Relaxed structures: Fm-3m MgO(100) on P42/mnm GeO2(100)

3 cells of MgO(100) on 2 of GeO2(100), with [011] along [001]; the film is strained by −0.9% and −2.8% in the plane and +1.3% along its normal. The learned potential PET-MAD placed the film on the substrate, for up to three pairs of terminations. DFT then relaxed up to 6 Å on each side of the interface, with the rest of the substrate held and the rest of the film rigid, and the same atoms of each slab alone.

The strained slab of Fm-3m MgO(100) alone (27 Mg and 27 O atoms), relaxed in r2SCAN+rVV10:
54
Lattice="2.8753 0 0 0 8.7991 0 0 0 30.24" pbc="T T F"
O 0.006 0.31 6.604
Mg 1.443 1.777 6.643
O 0.006 3.244 6.604
Mg 1.443 4.71 6.643
O 0.006 6.176 6.604
Mg 1.443 7.643 6.643
Mg 0.006 0.31 8.748
Mg 0.006 3.244 8.748
Mg 0.006 6.177 8.748
O 1.444 1.777 8.754
O 1.444 4.71 8.754
O 1.444 7.643 8.754
O 0.006 0.31 10.877
Mg 1.444 1.777 10.877
O 0.006 3.244 10.877
Mg 1.444 4.71 10.877
O 0.006 6.176 10.877
Mg 1.444 7.643 10.877
Mg 0.006 0.31 13.001
O 1.444 1.777 13.001
Mg 0.006 3.244 13.001
O 1.444 4.71 13.001
Mg 0.006 6.176 13.001
O 1.444 7.643 13.001
O 0.006 0.31 15.12
Mg 1.444 1.777 15.12
O 0.006 3.244 15.12
Mg 1.444 4.71 15.12
O 0.006 6.176 15.12
Mg 1.444 7.643 15.12
Mg 0.006 0.31 17.239
O 1.444 1.777 17.239
Mg 0.006 3.244 17.239
O 1.444 4.71 17.239
Mg 0.006 6.176 17.239
O 1.444 7.643 17.239
O 0.005 0.31 19.342
O 0.005 3.243 19.342
O 0.005 6.176 19.342
Mg 1.442 1.777 19.362
Mg 1.442 4.71 19.362
Mg 1.442 7.643 19.362
Mg 0.004 0.31 21.476
O 1.441 1.776 21.457
Mg 0.004 3.243 21.476
O 1.441 4.71 21.457
Mg 0.004 6.176 21.476
O 1.441 7.642 21.457
O 0.004 0.31 23.599
Mg 1.441 1.777 23.587
O 0.004 3.243 23.599
Mg 1.441 4.71 23.587
O 0.004 6.176 23.599
Mg 1.441 7.643 23.587
